Relaxed structures: Pm-3n V3Sb(111) on P-3m1 HfS2(0001)

1 cell of V3Sb(111) on 4 of HfS2(0001), with [1-10] along [11-20]; the film is strained by +4.8% and +4.8% in the plane and −3.8% along its normal. The learned potential PET-MAD placed the film on the substrate, for up to three pairs of terminations. DFT then relaxed up to 6 Å on each side of the interface, with the rest of the substrate held and the rest of the film rigid, and the same atoms of each slab alone.

The interface (16 Hf, 32 S, 9 Sb and 27 V atoms), relaxed in r2SCAN+rVV10:
84
Lattice="7.2596 0 0 -3.6298 6.287 0 0 0 48" pbc="T T F"
S 1.813 1.04 7.364
S 5.443 1.04 7.364
S -0.002 4.183 7.364
S 3.628 4.183 7.364
Hf 1.81 3.13 8.799
Hf 5.439 3.13 8.799
Hf -0.005 6.273 8.799
Hf 3.624 6.273 8.799
S -0.003 2.088 10.234
S 3.626 2.088 10.234
S -1.818 5.232 10.234
S 1.812 5.232 10.234
S 1.815 1.048 13.245
S 5.445 1.048 13.245
S 0 4.191 13.245
S 3.63 4.191 13.245
Hf 0 0 14.681
Hf 3.63 0 14.681
Hf -1.815 3.143 14.681
Hf 1.815 3.143 14.681
S 0 2.096 16.117
S 3.63 2.096 16.117
S -1.815 5.239 16.117
S 1.815 5.239 16.117
S 1.815 1.048 19.13
S 5.445 1.048 19.13
S 0 4.191 19.13
S 3.63 4.191 19.13
Hf 0 0 20.566
Hf 3.63 0 20.566
Hf -1.815 3.143 20.566
Hf 1.815 3.143 20.566
S 0 2.096 22.002
S 3.63 2.096 22.002
S -1.815 5.239 22.002
S 1.815 5.239 22.002
S 0.001 4.205 24.823
S 1.692 0.976 25.087
S 5.581 0.998 25.085
S 3.62 4.354 25.087
Hf 1.765 3.138 26.278
Hf -1.805 3.211 26.279
Hf 0.045 6.267 26.278
Hf -0.001 0.014 26.9
S 3.63 2.11 27.743
S -0.099 2.375 27.937
S 1.635 5.034 27.936
S -1.535 5.208 27.936
V 4.628 0.556 29.195
V 1.786 2.017 29.195
V 4.476 3.751 29.196
Sb -0.003 0.015 29.955
V -0.958 2.663 30.346
V 1.813 4.148 30.345
V -0.861 5.805 30.345
Sb 3.629 2.108 31.217
V 0.96 1.715 31.786
V -2.641 4.618 31.786
V 1.673 6.282 31.785
Sb -0.003 4.206 32.445
V 2.683 0.448 33.153
V 5.538 2.123 33.153
V 2.66 3.757 33.151
Sb -0.003 0.013 33.787
V 0.933 2.582 34.474
V -1.877 4.205 34.475
V 0.933 5.83 34.478
Sb 3.626 2.111 35.156
V 1.895 0.01 35.792
V -0.949 1.659 35.791
V 2.673 4.66 35.79
Sb -0.004 4.204 36.494
V 4.562 0.496 37.248
V 1.761 2.104 37.244
V 4.549 3.73 37.251
Sb -0.006 0.016 37.731
V -0.871 2.553 38.545
V 1.853 4.285 38.548
V -1.005 5.779 38.54
Sb 3.62 2.107 39.361
V 0.925 1.69 39.607
V -2.667 4.654 39.604
V 1.71 6.277 39.608
Sb -0.015 4.205 40.621

The strained slab of Pm-3n V3Sb(111) alone (9 Sb and 27 V atoms), relaxed in r2SCAN+rVV10:
36
Lattice="7.2596 0 0 -3.6298 6.287 0 0 0 25.6" pbc="T T F"
V 4.573 0.88 7.125
V 2.1 1.906 7.121
V 4.216 3.536 7.122
Sb 0 0.013 7.399
V -1.136 2.624 8.262
V 1.934 4.008 8.261
V -0.8 5.978 8.262
Sb 3.63 2.107 9.264
V 0.913 1.654 9.51
V -2.668 4.686 9.51
V 1.75 6.267 9.509
Sb -0.001 4.204 10.257
V 2.651 0.403 11.006
V 5.595 2.114 11.007
V 2.64 3.807 11.005
Sb -0.002 0.011 11.606
V 0.935 2.579 12.302
V -1.875 4.203 12.303
V 0.935 5.827 12.305
Sb 3.628 2.108 12.983
V 1.897 0.007 13.62
V -0.947 1.657 13.618
V 2.675 4.657 13.618
Sb -0.002 4.201 14.321
V 4.563 0.494 15.075
V 1.762 2.101 15.071
V 4.551 3.727 15.078
Sb -0.004 0.013 15.559
V -0.87 2.551 16.372
V 1.855 4.282 16.376
V -1.003 5.776 16.368
Sb 3.621 2.104 17.189
V 0.927 1.687 17.434
V -2.665 4.652 17.431
V 1.712 6.274 17.435
Sb -0.013 4.202 18.449

The interface (16 Hf, 32 S, 9 Sb and 27 V atoms), relaxed in r2SCAN+rVV10:
84
Lattice="7.2596 0 0 -3.6298 6.287 0 0 0 48" pbc="T T F"
S 1.813 1.04 7.238
S 5.443 1.04 7.238
S -0.002 4.183 7.238
S 3.628 4.183 7.238
Hf 1.81 3.13 8.674
Hf 5.439 3.13 8.674
Hf -0.005 6.273 8.674
Hf 3.624 6.273 8.674
S -0.003 2.088 10.109
S 3.626 2.088 10.109
S -1.818 5.232 10.109
S 1.812 5.232 10.109
S 1.815 1.048 13.12
S 5.445 1.048 13.12
S 0 4.191 13.12
S 3.63 4.191 13.12
Hf 0 0 14.556
Hf 3.63 0 14.556
Hf -1.815 3.143 14.556
Hf 1.815 3.143 14.556
S 0 2.096 15.991
S 3.63 2.096 15.991
S -1.815 5.239 15.991
S 1.815 5.239 15.991
S 1.815 1.048 19.005
S 5.445 1.048 19.005
S 0 4.191 19.005
S 3.63 4.191 19.005
Hf 0 0 20.441
Hf 3.63 0 20.441
Hf -1.815 3.143 20.441
Hf 1.815 3.143 20.441
S 0 2.096 21.877
S 3.63 2.096 21.877
S -1.815 5.239 21.877
S 1.815 5.239 21.877
S 5.436 1.037 24.748
S 1.805 1.095 24.862
S 0.048 4.148 24.854
S 3.578 4.139 24.864
Hf 7.216 0.005 26.193
Hf 5.452 3.085 26.205
Hf 0.034 6.284 26.19
Hf 1.81 3.136 26.364
S -1.826 5.226 27.51
S -0.013 2.007 27.837
S 3.702 2.084 27.823
S 1.766 5.288 27.832
Sb -1.74 5.234 29.99
V 4.511 2.069 30.195
V -0.227 1.407 30.306
V 1.193 5.934 30.264
Sb 1.882 3.198 30.918
V 3.519 5.385 31.636
V 2.89 0.654 31.67
V -0.848 3.465 31.654
Sb 5.469 1.056 32.499
V 0.915 1.563 32.973
V 3.695 3.161 32.984
V 0.909 4.766 32.984
Sb -1.791 5.25 33.63
V 3.555 1.062 34.38
V -0.829 2.724 34.382
V 2.806 5.687 34.375
Sb 1.843 3.159 35.03
V 0.903 0.591 35.714
V 4.536 3.632 35.712
V 0.087 5.253 35.711
Sb 5.472 1.064 36.394
V 2.829 1.444 36.986
V -0.132 3.162 36.989
V 2.833 4.87 36.99
Sb -1.788 5.251 37.79
V 0.052 1.059 38.505
V 4.552 2.653 38.508
V 0.92 5.754 38.501
Sb 1.845 3.156 38.719
V 3.478 5.107 39.747
V 2.704 0.759 39.755
V -0.656 3.603 39.751
Sb 5.47 1.056 40.663
V 0.896 1.902 40.855
V 3.398 2.947 40.858
V 1.241 4.591 40.861

The strained slab of Pm-3n V3Sb(111) alone (9 Sb and 27 V atoms), relaxed in r2SCAN+rVV10:
36
Lattice="7.2596 0 0 -3.6298 6.287 0 0 0 25.6" pbc="T T F"
Sb -1.782 5.239 7.218
V -0.146 1.152 8.085
V 4.574 2.413 8.081
V 1.111 5.871 8.082
Sb 1.849 3.146 8.456
V 2.921 0.535 9.225
V -0.952 3.518 9.226
V 3.57 5.38 9.224
Sb 5.476 1.048 10.154
V 0.911 1.519 10.537
V 3.723 3.149 10.539
V 0.905 4.769 10.538
Sb -1.785 5.241 11.251
V 3.541 1.047 11.973
V -0.817 2.724 11.974
V 2.813 5.659 11.973
Sb 1.847 3.144 12.621
V 0.908 0.576 13.305
V 4.54 3.617 13.303
V 0.091 5.239 13.302
Sb 5.476 1.049 13.985
V 2.833 1.429 14.577
V -0.128 3.147 14.58
V 2.837 4.856 14.581
Sb -1.784 5.237 15.381
V 0.056 1.044 16.096
V 4.556 2.638 16.099
V 0.924 5.74 16.092
Sb 1.849 3.141 16.31
V 2.708 0.744 17.346
V -0.652 3.589 17.342
V 3.482 5.092 17.338
Sb 5.474 1.041 18.254
V 0.901 1.887 18.446
V 3.402 2.933 18.449
V 1.245 4.576 18.452
